Relaxed structures from a DFT study of W at the coincidence interface of Rh(111) with Al-terminated α-Al2O3(0001)

They can include metastable forms and reference structures, such as a clean host or a free molecule. Learned potentials proposed many of the starting structures, and made any amorphous part.

A periodic cell (Rh107W), relaxed in r2SCAN:
108
Lattice="11.4019 0 0 0 11.4019 0 0 0 11.4019" pbc="T T T"
Rh 0.003 -0.001 -0.001
Rh 3.797 0.001 0.001
W 7.601 0 0
Rh 1.9 1.899 0.001
Rh 5.713 1.888 -0.001
Rh 9.489 1.888 0
Rh 0.018 3.819 0
Rh 3.782 3.82 0
Rh 7.601 3.803 0.001
Rh 1.9 5.701 0
Rh 5.702 5.7 0
Rh 9.499 5.701 0
Rh 0.018 7.582 0.001
Rh 3.781 7.582 0
Rh 7.6 7.599 0
Rh 1.9 9.502 0
Rh 5.712 9.514 0
Rh 9.489 9.514 0.001
Rh 1.899 -0.001 1.899
Rh 5.712 0 1.889
Rh 9.49 0 1.889
Rh 3.803 1.901 1.901
Rh 7.601 1.889 1.889
Rh 11.399 1.9 1.901
Rh 1.9 3.799 1.904
Rh 5.7 3.798 1.901
Rh 9.502 3.798 1.901
Rh 3.802 5.7 1.904
Rh 7.601 5.701 1.899
Rh 11.4 5.701 1.904
Rh 1.9 7.603 1.904
Rh 5.7 7.603 1.901
Rh 9.502 7.604 1.901
Rh 3.802 9.5 1.901
Rh 7.601 9.513 1.889
Rh 11.399 9.501 1.901
Rh 0.018 0 3.819
Rh 3.782 -0.001 3.819
Rh 7.6 0 3.803
Rh 1.9 1.904 3.799
Rh 5.7 1.901 3.798
Rh 9.502 1.9 3.799
Rh 3.802 3.799 3.8
Rh 7.6 3.819 3.819
Rh 11.4 3.799 3.799
Rh 1.9 5.701 3.802
Rh 5.697 5.701 3.799
Rh 9.505 5.7 3.8
Rh 3.801 7.603 3.799
Rh 7.601 7.582 3.819
Rh 11.4 7.602 3.799
Rh 1.9 9.497 3.8
Rh 5.7 9.5 3.798
Rh 9.502 9.501 3.799
Rh 1.9 0 5.701
Rh 5.702 0 5.701
Rh 9.5 0 5.701
Rh 3.801 1.903 5.701
Rh 7.601 1.899 5.701
Rh 11.4 1.904 5.701
Rh 1.9 3.802 5.701
Rh 5.697 3.799 5.701
Rh 9.505 3.799 5.701
Rh 0.001 5.701 5.701
Rh 3.798 5.701 5.701
Rh 7.601 5.701 5.701
Rh 1.9 7.6 5.701
Rh 5.696 7.602 5.701
Rh 9.504 7.602 5.701
Rh 3.801 9.498 5.701
Rh 7.6 9.502 5.701
Rh 11.4 9.498 5.701
Rh 0.017 0 7.583
Rh 3.782 -0.001 7.583
Rh 7.601 0 7.599
Rh 1.9 1.904 7.603
Rh 5.7 1.9 7.603
Rh 9.501 1.901 7.604
Rh 3.802 3.799 7.603
Rh 7.6 3.819 7.583
Rh 11.4 3.799 7.603
Rh 1.9 5.701 7.6
Rh 5.697 5.701 7.603
Rh 9.505 5.7 7.603
Rh 3.802 7.603 7.603
Rh 7.601 7.583 7.583
Rh 11.4 7.603 7.603
Rh 1.899 9.498 7.603
Rh 5.7 9.501 7.603
Rh 9.501 9.501 7.604
Rh 1.9 0 9.503
Rh 5.712 0 9.513
Rh 9.489 0 9.513
Rh 3.802 1.9 9.501
Rh 7.6 1.889 9.513
Rh 11.399 1.901 9.501
Rh 1.9 3.799 9.498
Rh 5.7 3.798 9.501
Rh 9.501 3.798 9.501
Rh 3.801 5.7 9.498
Rh 7.6 5.701 9.503
Rh 11.399 5.701 9.498
Rh 1.899 7.603 9.498
Rh 5.7 7.603 9.501
Rh 9.501 7.604 9.501
Rh 3.802 9.501 9.501
Rh 7.6 9.513 9.513
Rh 11.399 9.501 9.501

A periodic cell (Rh108W), relaxed in r2SCAN:
109
Lattice="11.4019 0 0 0 11.4019 0 0 0 11.4019" pbc="T T T"
Rh 0.042 0.005 0.035
Rh 3.763 0.006 0.032
W 1.9 1.375 1.894
Rh 7.602 1.92 1.893
Rh 4.151 1.983 1.894
Rh 11.054 1.986 1.893
Rh 1.902 3.926 1.894
Rh 5.759 3.905 1.894
Rh 9.447 3.906 1.893
Rh 3.812 5.716 1.892
Rh 7.603 5.716 1.894
Rh 11.393 5.716 1.896
Rh 1.902 7.619 1.893
Rh 5.743 7.552 1.894
Rh 9.463 7.553 1.894
Rh 4.024 9.403 1.894
Rh 11.183 9.406 1.895
Rh 7.603 9.494 1.894
Rh 1.904 10.547 1.893
Rh 5.749 11.383 1.894
Rh 9.457 11.384 1.893
Rh 0.04 0.005 3.755
Rh 3.762 0.005 3.754
Rh 7.603 0.003 3.808
Rh 3.819 3.818 3.811
Rh 7.603 3.818 3.808
Rh 11.387 3.816 3.811
Rh 1.902 5.716 3.804
Rh 5.715 5.714 3.815
Rh 9.491 5.715 3.816
Rh 3.814 7.598 3.806
Rh 7.603 7.603 3.803
Rh 11.392 7.598 3.805
Rh 5.725 9.501 3.817
Rh 9.481 9.502 3.817
Rh 5.747 1.912 3.852
Rh 9.46 1.911 3.853
Rh 1.901 9.405 4.015
Rh 1.903 1.984 4.143
Rh 3.861 1.911 5.739
Rh 7.603 1.903 5.708
Rh 11.344 1.912 5.739
Rh 5.716 3.817 5.708
Rh 9.49 3.817 5.708
Rh 3.822 5.715 5.707
Rh 7.603 5.713 5.708
Rh 11.383 5.716 5.707
Rh 1.902 7.553 5.734
Rh 5.712 7.611 5.704
Rh 9.494 7.61 5.704
Rh 3.824 9.501 5.717
Rh 7.603 9.508 5.693
Rh 11.38 9.502 5.716
Rh 1.902 11.383 5.74
Rh 5.709 11.399 5.7
Rh 9.497 11.398 5.701
Rh 1.902 3.905 5.751
Rh 3.816 0.003 7.595
Rh 7.603 0 7.595
Rh 11.391 0.002 7.595
Rh 1.902 1.92 7.595
Rh 5.716 1.904 7.595
Rh 9.49 1.902 7.595
Rh 3.817 3.817 7.595
Rh 7.603 3.803 7.595
Rh 11.389 3.818 7.595
Rh 1.903 5.716 7.595
Rh 5.716 5.713 7.595
Rh 9.49 5.713 7.595
Rh 3.811 7.603 7.595
Rh 7.603 7.623 7.595
Rh 11.395 7.605 7.595
Rh 1.902 9.494 7.595
Rh 5.701 9.509 7.594
Rh 9.504 9.509 7.595
Rh 1.901 3.905 9.438
Rh 1.902 11.384 9.449
Rh 3.861 1.911 9.451
Rh 7.603 1.903 9.481
Rh 11.345 1.913 9.451
Rh 5.716 3.817 9.481
Rh 9.49 3.817 9.482
Rh 3.823 5.715 9.483
Rh 7.603 5.713 9.482
Rh 11.384 5.716 9.483
Rh 1.902 7.553 9.456
Rh 5.712 7.609 9.486
Rh 9.494 7.611 9.486
Rh 3.826 9.501 9.472
Rh 7.603 9.508 9.496
Rh 11.381 9.502 9.473
Rh 5.709 11.398 9.489
Rh 9.498 11.399 9.49
Rh 1.902 1.985 11.047
Rh 1.903 9.406 11.173
Rh 5.746 1.912 11.336
Rh 9.458 1.912 11.337
Rh 7.603 0.002 11.382
Rh 3.819 3.816 11.379
Rh 7.602 3.818 11.381
Rh 11.386 3.817 11.377
Rh 1.903 5.715 11.386
Rh 5.715 5.715 11.374
Rh 9.491 5.716 11.375
Rh 3.814 7.599 11.384
Rh 7.603 7.604 11.387
Rh 11.392 7.598 11.384
Rh 5.724 9.501 11.372
Rh 9.481 9.502 11.374

A periodic cell (Al32O48Rh83W), relaxed in r2SCAN with the first 28 atoms held:
164
Lattice="8.0621 4.6547 0 -8.0621 4.6547 0 0 0 24.9" pbc="T T T"
O 1.308 0.843 20.363
O 2.65 3.04 20.363
O 0.077 3.103 20.363
O -2.723 3.17 20.363
O 5.339 3.17 20.363
O -3.954 5.43 20.363
O -1.381 5.367 20.363
O 4.108 5.43 20.363
O 6.681 5.367 20.363
O 1.308 5.498 20.363
O 2.65 7.694 20.363
O 0.077 7.758 20.363
Al -1.342 2.329 20.955
Al -5.374 4.656 20.955
Al 2.689 4.656 20.955
Al -1.342 6.983 20.955
Rh 0.012 1.549 23.277
Rh 2.687 1.564 23.277
Rh -4.019 3.876 23.277
Rh -1.344 3.892 23.277
Rh 1.336 3.872 23.277
Rh 4.043 3.876 23.277
Rh 6.718 3.892 23.277
Rh -2.695 6.2 23.277
Rh 0.012 6.203 23.277
Rh 2.687 6.219 23.277
Rh 5.367 6.2 23.277
Rh 1.336 8.527 23.277
Rh -1.341 0.788 0.542
Rh -5.373 3.115 0.544
Rh -2.678 3.096 0.537
Rh -0.012 3.1 0.543
Rh 2.69 3.116 0.538
Rh -6.71 5.422 0.541
Rh -4.043 5.426 0.537
Rh -1.342 5.443 0.538
Rh 1.353 5.422 0.538
Rh 4.019 5.427 0.538
Rh -2.678 7.75 0.544
Rh -0.012 7.755 0.541
Rh 0 0.001 2.717
Rh -4.031 2.327 2.71
Rh -1.343 2.328 2.725
Rh 1.344 2.328 2.705
Rh 4.03 2.328 2.71
Rh -5.374 4.655 2.725
Rh -2.688 4.655 2.707
Rh 0 4.655 2.71
Rh 2.688 4.655 2.73
Rh 5.375 4.655 2.705
Rh -1.344 6.983 2.726
Rh 1.343 6.982 2.704
Rh 0 1.55 4.923
Rh -2.699 1.559 4.9
Rh 2.698 1.558 4.9
Rh -6.721 3.88 4.924
Rh -4.034 3.882 4.921
Rh -1.345 3.875 4.921
Rh 1.345 3.875 4.922
Rh 4.035 3.882 4.921
Rh 6.719 3.881 4.923
Rh -2.684 6.208 4.922
Rh 0 6.193 4.9
Rh 2.682 6.208 4.921
Rh -1.333 0.772 7.128
Rh 1.334 0.769 7.129
Rh -5.369 3.102 7.117
Rh -2.685 3.102 7.128
Rh -0.001 3.109 7.117
Rh 2.686 3.103 7.127
Rh 5.371 3.1 7.118
Rh -4.034 5.43 7.127
Rh -1.343 5.433 7.127
Rh 1.345 5.432 7.128
Rh 4.031 5.43 7.127
Rh -0.001 7.77 7.128
Rh -4.03 2.326 9.321
Rh -1.33 2.307 9.296
Rh 1.327 2.308 9.283
Rh 4.029 2.327 9.321
Rh -5.401 4.652 9.296
Rh -2.688 4.655 9.289
Rh 0 4.657 9.321
Rh 2.687 4.654 9.303
Rh 5.399 4.652 9.282
Rh -1.333 7.005 9.295
Rh 1.333 7.005 9.282
W -0.001 0 9.353
Rh 2.617 1.513 11.492
Rh -0.001 1.627 11.472
Rh -1.421 3.842 11.477
Rh 1.415 3.839 11.478
Rh 6.651 3.842 11.471
Rh -4.026 3.96 11.477
Rh 4.027 3.961 11.478
Rh -2.622 6.159 11.477
Rh 2.614 6.161 11.478
Rh 5.439 6.166 11.493
Rh 0 6.283 11.493
Rh 1.407 8.493 11.471
Al 0.001 0.001 13.445
Al -4.033 2.329 13.424
Al 4.033 2.328 13.424
Al 0 4.653 13.424
O 2.571 1.522 13.817
O 0.035 1.667 13.828
O -1.461 3.849 13.816
O 1.428 3.79 13.817
O 6.602 3.852 13.828
O -3.999 3.997 13.817
O 4.066 3.996 13.817
O -2.602 6.12 13.817
O 5.458 6.12 13.817
O 2.569 6.178 13.817
O 0.033 6.322 13.817
O 1.426 8.446 13.828
Al -1.344 2.328 14.796
Al -5.374 4.655 14.796
Al 2.688 4.655 14.793
Al -1.343 6.982 14.796
Al 1.344 2.328 15.055
Al -2.687 4.655 15.051
Al 5.375 4.654 15.055
Al 1.345 6.983 15.055
O -1.339 0.874 15.984
O -2.606 3.05 15.98
O -0.087 3.061 15.982
O -5.367 3.201 15.983
O 2.694 3.201 15.98
O -6.635 5.378 15.984
O -4.117 5.388 15.98
O 1.426 5.377 15.98
O 3.944 5.388 15.98
O -1.337 5.527 15.98
O -2.606 7.704 15.982
O -0.087 7.713 15.984
Al 0.001 0.001 16.919
Al -4.03 2.328 16.918
Al 4.032 2.328 16.918
Al 0.001 4.656 16.918
Al -1.342 2.328 17.397
Al -5.374 4.655 17.397
Al 2.688 4.655 17.396
Al -1.343 6.983 17.397
O 0.02 1.446 18.188
O 2.772 1.623 18.188
O -4.01 3.773 18.187
O 4.051 3.773 18.187
O 1.243 3.917 18.187
O -1.26 3.95 18.188
O 6.802 3.95 18.188
O 0.02 6.1 18.187
O -2.789 6.244 18.187
O 5.273 6.244 18.187
O 2.771 6.277 18.187
O 1.242 8.571 18.188
Al 1.345 2.328 19.243
Al -2.686 4.656 19.244
Al 5.376 4.656 19.243
Al 1.345 6.983 19.243
Al 0.001 0.001 19.496
Al -4.03 2.328 19.495
Al 4.032 2.328 19.495
Al 0.001 4.656 19.495

A periodic cell (Al32O48Rh83W), relaxed in r2SCAN with the first 28 atoms held:
164
Lattice="8.0621 4.6547 0 -8.0621 4.6547 0 0 0 24.9" pbc="T T T"
O 1.308 0.843 20.363
O 2.65 3.04 20.363
O 0.077 3.103 20.363
O -2.723 3.17 20.363
O 5.339 3.17 20.363
O -3.954 5.43 20.363
O -1.381 5.367 20.363
O 4.108 5.43 20.363
O 6.681 5.367 20.363
O 1.308 5.498 20.363
O 2.65 7.694 20.363
O 0.077 7.758 20.363
Al -1.342 2.329 20.955
Al -5.374 4.656 20.955
Al 2.689 4.656 20.955
Al -1.342 6.983 20.955
Rh 0.012 1.549 23.277
Rh 2.687 1.564 23.277
Rh -4.019 3.876 23.277
Rh -1.344 3.892 23.277
Rh 1.336 3.872 23.277
Rh 4.043 3.876 23.277
Rh 6.718 3.892 23.277
Rh -2.695 6.2 23.277
Rh 0.012 6.203 23.277
Rh 2.687 6.219 23.277
Rh 5.367 6.2 23.277
Rh 1.336 8.527 23.277
Rh -1.343 0.788 0.544
Rh -5.374 3.116 0.537
Rh -2.677 3.096 0.538
Rh -0.01 3.097 0.541
Rh 2.687 3.115 0.542
Rh -6.708 5.425 0.542
Rh -4.041 5.426 0.543
Rh -1.343 5.443 0.538
Rh 1.353 5.424 0.544
Rh 4.02 5.425 0.537
Rh -2.677 7.751 0.538
Rh -0.011 7.752 0.538
Rh 0 0 2.708
Rh -4.031 2.327 2.71
Rh -1.343 2.327 2.726
Rh 1.344 2.328 2.715
Rh 4.031 2.327 2.708
Rh -5.373 4.655 2.726
Rh -2.687 4.654 2.707
Rh 0 4.654 2.708
Rh 2.687 4.656 2.726
Rh 5.374 4.654 2.707
Rh -1.343 6.982 2.73
Rh 1.343 6.983 2.707
Rh -2.683 1.555 4.921
Rh 0.003 1.552 4.925
Rh 2.685 1.553 4.925
Rh -4.035 3.881 4.921
Rh -1.356 3.886 4.899
Rh 1.343 3.876 4.926
Rh 4.043 3.885 4.9
Rh 6.721 3.881 4.922
Rh -2.69 6.209 4.923
Rh 0 6.202 4.922
Rh 2.688 6.201 4.921
Rh 1.343 8.52 4.9
Rh 1.344 0.784 7.132
Rh -5.373 3.104 7.126
Rh -2.687 3.102 7.125
Rh 0.007 3.1 7.132
Rh 2.68 3.098 7.132
Rh -4.028 5.427 7.119
Rh -1.341 5.431 7.127
Rh 1.346 5.435 7.12
Rh 4.029 5.431 7.125
Rh 6.714 5.43 7.12
Rh -2.688 7.756 7.127
Rh -0.001 7.76 7.126
Rh 0.009 0.022 9.319
Rh -4.03 2.326 9.322
Rh -1.316 2.326 9.298
W 1.344 2.327 9.331
Rh 4.007 2.322 9.319
Rh 0.015 4.636 9.319
Rh 2.67 4.632 9.298
Rh -5.388 4.681 9.298
Rh -2.686 4.652 9.288
Rh 5.372 4.653 9.288
Rh -1.345 6.983 9.299
Rh 1.344 6.983 9.288
Rh -0.015 1.632 11.473
Rh -1.418 3.838 11.491
Rh 1.419 3.849 11.473
Rh 6.64 3.835 11.482
Rh -4.026 3.951 11.48
Rh 4.031 3.96 11.49
Rh -5.44 6.152 11.473
Rh -2.614 6.16 11.482
Rh 2.618 6.175 11.48
Rh 5.433 6.162 11.48
Rh 0 6.292 11.482
Rh 1.412 8.49 11.491
Al -4.03 2.328 13.429
Al 4.035 2.331 13.429
Al -0.004 4.656 13.429
Al 0.002 9.305 13.429
O 2.573 1.527 13.821
O 0.036 1.663 13.822
O -1.463 3.848 13.818
O 1.423 3.792 13.822
O 6.599 3.85 13.817
O -3.998 3.997 13.817
O 4.064 3.999 13.818
O -2.602 6.118 13.817
O 5.46 6.119 13.818
O 2.569 6.176 13.817
O 0.034 6.325 13.817
O 1.431 8.446 13.818
Al -1.342 2.326 14.795
Al -5.373 4.658 14.795
Al 2.685 4.655 14.795
Al -1.343 6.982 14.794
Al 1.344 2.328 15.053
Al -2.687 4.654 15.054
Al 5.374 4.656 15.054
Al 1.345 6.983 15.054
O -1.338 0.873 15.982
O -2.605 3.049 15.98
O -0.087 3.06 15.982
O -5.367 3.201 15.98
O 2.694 3.202 15.982
O -6.636 5.377 15.982
O -4.117 5.387 15.982
O 1.425 5.378 15.982
O 3.944 5.388 15.98
O -1.337 5.528 15.979
O -2.606 7.704 15.979
O -0.086 7.716 15.979
Al 0.001 0.001 16.918
Al -4.03 2.328 16.918
Al 4.032 2.328 16.918
Al 0.001 4.655 16.918
Al -1.343 2.328 17.397
Al -5.374 4.656 17.397
Al 2.688 4.655 17.397
Al -1.343 6.983 17.397
O 0.021 1.445 18.187
O 2.771 1.623 18.188
O -4.01 3.773 18.187
O 4.052 3.773 18.187
O 1.242 3.917 18.187
O 6.802 3.95 18.187
O -1.26 3.95 18.187
O 0.02 6.1 18.187
O -2.789 6.244 18.187
O 5.273 6.244 18.187
O 2.771 6.277 18.187
O 1.242 8.571 18.187
Al 1.345 2.329 19.244
Al -2.686 4.655 19.244
Al 5.376 4.656 19.244
Al 1.345 6.983 19.244
Al 0.001 0.001 19.495
Al -4.03 2.328 19.495
Al 4.032 2.328 19.495
Al 0.001 4.656 19.495

A periodic cell (Al32O48Rh83W), relaxed in r2SCAN with the first 28 atoms held:
164
Lattice="8.0621 4.6547 0 -8.0621 4.6547 0 0 0 24.9" pbc="T T T"
O 1.308 0.843 20.363
O 2.65 3.04 20.363
O 0.077 3.103 20.363
O -2.723 3.17 20.363
O 5.339 3.17 20.363
O -3.954 5.43 20.363
O -1.381 5.367 20.363
O 4.108 5.43 20.363
O 6.681 5.367 20.363
O 1.308 5.498 20.363
O 2.65 7.694 20.363
O 0.077 7.758 20.363
Al -1.342 2.329 20.955
Al -5.374 4.656 20.955
Al 2.689 4.656 20.955
Al -1.342 6.983 20.955
Rh 0.012 1.549 23.277
Rh 2.687 1.564 23.277
Rh -4.019 3.876 23.277
Rh -1.344 3.892 23.277
Rh 1.336 3.872 23.277
Rh 4.043 3.876 23.277
Rh 6.718 3.892 23.277
Rh -2.695 6.2 23.277
Rh 0.012 6.203 23.277
Rh 2.687 6.219 23.277
Rh 5.367 6.2 23.277
Rh 1.336 8.527 23.277
Rh -1.343 0.79 0.542
Rh -5.374 3.116 0.538
Rh -2.677 3.095 0.542
Rh -0.013 3.098 0.541
Rh 2.689 3.117 0.537
Rh -6.708 5.423 0.544
Rh -4.043 5.426 0.537
Rh -1.343 5.444 0.544
Rh 1.354 5.423 0.538
Rh 4.019 5.426 0.543
Rh -2.677 7.75 0.538
Rh -0.012 7.753 0.537
Rh -0.001 0.001 2.708
Rh -4.031 2.328 2.708
Rh -1.344 2.328 2.735
Rh 1.343 2.328 2.705
Rh 4.031 2.328 2.71
Rh -5.375 4.655 2.728
Rh -2.688 4.655 2.705
Rh 0 4.655 2.708
Rh 2.687 4.655 2.728
Rh 5.374 4.655 2.705
Rh -1.344 6.983 2.728
Rh 1.343 6.983 2.707
Rh -2.686 1.553 4.925
Rh -0.002 1.553 4.924
Rh 2.683 1.555 4.92
Rh -6.722 3.881 4.921
Rh -4.042 3.886 4.9
Rh -1.344 3.877 4.924
Rh 1.354 3.886 4.901
Rh 4.035 3.881 4.92
Rh -2.688 6.202 4.921
Rh 0.001 6.203 4.921
Rh 2.689 6.209 4.921
Rh -1.344 8.521 4.9
Rh -1.342 0.785 7.129
Rh -5.373 3.103 7.126
Rh -2.68 3.098 7.129
Rh -0.009 3.1 7.129
Rh 2.688 3.103 7.126
Rh 5.374 3.103 7.126
Rh -6.713 5.429 7.119
Rh -4.032 5.432 7.126
Rh -1.344 5.437 7.119
Rh 1.343 5.43 7.127
Rh 4.026 5.428 7.119
Rh -0.001 7.76 7.126
Rh -0.01 0.023 9.319
Rh -4.007 2.325 9.318
W -1.345 2.328 9.339
Rh 1.314 2.323 9.284
Rh 4.03 2.329 9.322
Rh -2.671 4.631 9.284
Rh -0.017 4.636 9.318
Rh -5.374 4.655 9.301
Rh 2.685 4.654 9.301
Rh 5.387 4.68 9.285
Rh -1.345 6.985 9.301
Rh 1.343 6.981 9.286
Rh 0.016 1.629 11.47
Rh 1.411 3.836 11.491
Rh 6.644 3.839 11.491
Rh -1.424 3.855 11.47
Rh -4.032 3.96 11.492
Rh 4.025 3.952 11.481
Rh -5.438 6.165 11.481
Rh -2.625 6.172 11.48
Rh 2.609 6.163 11.482
Rh 5.432 6.151 11.47
Rh -0.001 6.293 11.482
Rh 1.416 8.488 11.481
Al -4.033 2.33 13.429
Al 4.031 2.328 13.429
Al 0.003 4.656 13.429
Al -0.001 9.307 13.429
O 2.569 1.523 13.817
O 0.032 1.665 13.823
O 1.43 3.79 13.818
O 6.598 3.85 13.818
O -1.457 3.851 13.823
O -3.997 3.998 13.818
O 4.065 3.997 13.817
O -2.602 6.119 13.817
O 5.457 6.123 13.823
O 2.569 6.177 13.817
O 0.033 6.325 13.817
O 1.429 8.447 13.818
Al -1.343 2.328 14.797
Al -5.374 4.656 14.795
Al 2.688 4.655 14.795
Al -1.344 6.983 14.795
Al 1.342 2.326 15.054
Al -2.685 4.655 15.054
Al 5.374 4.658 15.054
Al 1.344 6.983 15.053
O -1.338 0.874 15.983
O -2.605 3.051 15.983
O -0.086 3.06 15.983
O -5.367 3.201 15.979
O 2.694 3.2 15.98
O -6.636 5.377 15.982
O -4.117 5.388 15.98
O 1.425 5.377 15.979
O 3.943 5.388 15.982
O -1.337 5.53 15.982
O -2.606 7.705 15.98
O -0.087 7.716 15.979
Al 0 0.001 16.918
Al -4.03 2.328 16.918
Al 4.032 2.328 16.918
Al 0.001 4.655 16.918
Al -1.343 2.328 17.398
Al -5.374 4.656 17.397
Al 2.689 4.656 17.397
Al -1.343 6.983 17.397
O 0.021 1.445 18.188
O 2.771 1.623 18.187
O -4.011 3.773 18.187
O 4.051 3.773 18.187
O 1.243 3.917 18.187
O 6.802 3.95 18.187
O -1.26 3.95 18.188
O 0.021 6.1 18.187
O -2.789 6.244 18.187
O 5.273 6.244 18.188
O 2.771 6.278 18.187
O 1.242 8.571 18.187
Al 1.345 2.329 19.244
Al -2.686 4.656 19.244
Al 5.376 4.655 19.244
Al 1.345 6.983 19.244
Al 0.001 0.001 19.495
Al -4.03 2.328 19.495
Al 4.032 2.328 19.495
Al 0.001 4.656 19.495

A periodic cell (Al32O48Rh83W), relaxed in r2SCAN with the first 28 atoms held:
164
Lattice="8.0621 4.6547 0 -8.0621 4.6547 0 0 0 24.9" pbc="T T T"
O 1.308 0.843 20.363
O 2.65 3.04 20.363
O 0.077 3.103 20.363
O -2.723 3.17 20.363
O 5.339 3.17 20.363
O -3.954 5.43 20.363
O -1.381 5.367 20.363
O 4.108 5.43 20.363
O 6.681 5.367 20.363
O 1.308 5.498 20.363
O 2.65 7.694 20.363
O 0.077 7.758 20.363
Al -1.342 2.329 20.955
Al -5.374 4.656 20.955
Al 2.689 4.656 20.955
Al -1.342 6.983 20.955
Rh 0.012 1.549 23.277
Rh 2.687 1.564 23.277
Rh -4.019 3.876 23.277
Rh -1.344 3.892 23.277
Rh 1.336 3.872 23.277
Rh 4.043 3.876 23.277
Rh 6.718 3.892 23.277
Rh -2.695 6.2 23.277
Rh 0.012 6.203 23.277
Rh 2.687 6.219 23.277
Rh 5.367 6.2 23.277
Rh 1.336 8.527 23.277
Rh -1.338 0.787 0.541
Rh -5.368 3.114 0.539
Rh -2.674 3.095 0.54
Rh -0.009 3.097 0.539
Rh 2.693 3.116 0.539
Rh -6.705 5.422 0.54
Rh -4.037 5.425 0.54
Rh -1.339 5.442 0.54
Rh 1.359 5.422 0.54
Rh 4.023 5.425 0.541
Rh -2.673 7.751 0.539
Rh -0.007 7.754 0.54
Rh -4.023 2.326 2.711
Rh -1.337 2.326 2.728
Rh 1.351 2.326 2.704
Rh -8.052 4.652 2.714
Rh -5.366 4.653 2.725
Rh -2.68 4.658 2.711
Rh 0.006 4.653 2.708
Rh 2.691 4.652 2.731
Rh 5.382 4.654 2.708
Rh -4.024 6.982 2.708
Rh -1.335 6.982 2.725
Rh 1.352 6.98 2.704
Rh -2.677 1.55 4.924
Rh 0.009 1.549 4.917
Rh -6.712 3.879 4.911
Rh -4.02 3.874 4.918
Rh -1.334 3.875 4.917
Rh 1.358 3.879 4.91
Rh 4.044 3.878 4.918
Rh -5.365 6.204 4.919
Rh -2.677 6.198 4.91
Rh 0.01 6.204 4.919
Rh 2.7 6.205 4.918
Rh -1.334 8.533 4.918
Rh -1.331 0.774 7.12
Rh -5.374 3.108 7.091
Rh -2.674 3.097 7.127
Rh 0.03 3.108 7.088
Rh 2.71 3.103 7.12
Rh -6.707 5.432 7.122
Rh -4.021 5.422 7.121
Rh -1.327 5.421 7.121
Rh 1.363 5.432 7.121
Rh 4.046 5.429 7.127
Rh -2.672 7.732 7.087
Rh 0.006 7.756 7.122
Rh -1.344 2.314 9.335
Rh 1.355 2.328 9.279
Rh -8.036 4.645 9.308
Rh -5.36 4.646 9.291
Rh 0.019 4.647 9.312
Rh 2.691 4.647 9.291
Rh -2.673 4.662 9.28
Rh 5.392 4.672 9.322
Rh -4.01 6.977 9.311
Rh -1.334 6.98 9.293
Rh 1.364 6.982 9.277
Rh -3.996 2.314 9.379
W -2.582 1.494 11.419
Rh 0 1.63 11.5
Rh -6.634 3.833 11.47
Rh -1.415 3.839 11.493
Rh 1.425 3.83 11.468
Rh 6.651 3.848 11.498
Rh -4.004 3.914 11.508
Rh 4.038 3.967 11.488
Rh -5.417 6.158 11.48
Rh -2.604 6.165 11.469
Rh 2.674 6.175 11.507
Rh 0.029 6.275 11.478
Al -8.044 4.643 13.411
Al 0.016 4.667 13.409
Al -4.029 6.982 13.409
Al -4.1 2.374 13.529
O -2.601 1.505 13.626
O 2.57 1.538 13.836
O 0.033 1.66 13.816
O 1.421 3.789 13.842
O -1.453 3.868 13.812
O 6.605 3.866 13.833
O -3.998 4.039 13.837
O 4.068 3.998 13.826
O -2.603 6.133 13.835
O 2.538 6.162 13.841
O 0.031 6.329 13.833
O 1.437 8.445 13.844
Al -1.345 2.335 14.764
Al 2.682 4.645 14.806
Al -5.383 4.677 14.814
Al -1.342 6.985 14.8
Al 1.339 2.334 15.058
Al 5.373 4.627 15.058
Al -2.686 4.675 15.056
Al 1.332 6.983 15.073
O -1.355 0.88 15.945
O -2.626 3.037 15.932
O 3.96 5.408 15.945
O -0.102 3.057 15.982
O -5.367 3.201 15.982
O 2.692 3.208 15.998
O -6.644 5.386 15.992
O -4.121 5.39 16
O 1.429 5.377 16.003
O -1.339 5.531 15.991
O -2.607 7.702 15.992
O -0.093 7.717 15.993
Al -0.007 0.005 16.917
Al -4.032 2.329 16.921
Al 4.029 2.33 16.928
Al -0.005 4.655 16.922
Al -1.342 2.331 17.388
Al -5.374 4.659 17.408
Al 2.674 4.651 17.408
Al -1.344 6.983 17.404
O 0.014 1.444 18.18
O 2.769 1.626 18.195
O -4.008 3.771 18.185
O 4.049 3.78 18.186
O -1.269 3.949 18.18
O 1.233 3.912 18.192
O 6.798 3.955 18.183
O 0.019 6.099 18.192
O -2.791 6.247 18.193
O 5.274 6.246 18.176
O 2.774 6.276 18.185
O 1.24 8.571 18.188
Al 1.343 2.328 19.25
Al -2.687 4.656 19.248
Al 5.375 4.657 19.247
Al 1.344 6.984 19.248
Al 0.001 0.001 19.497
Al -4.029 2.329 19.498
Al 4.032 2.329 19.502
Al 0 4.656 19.5
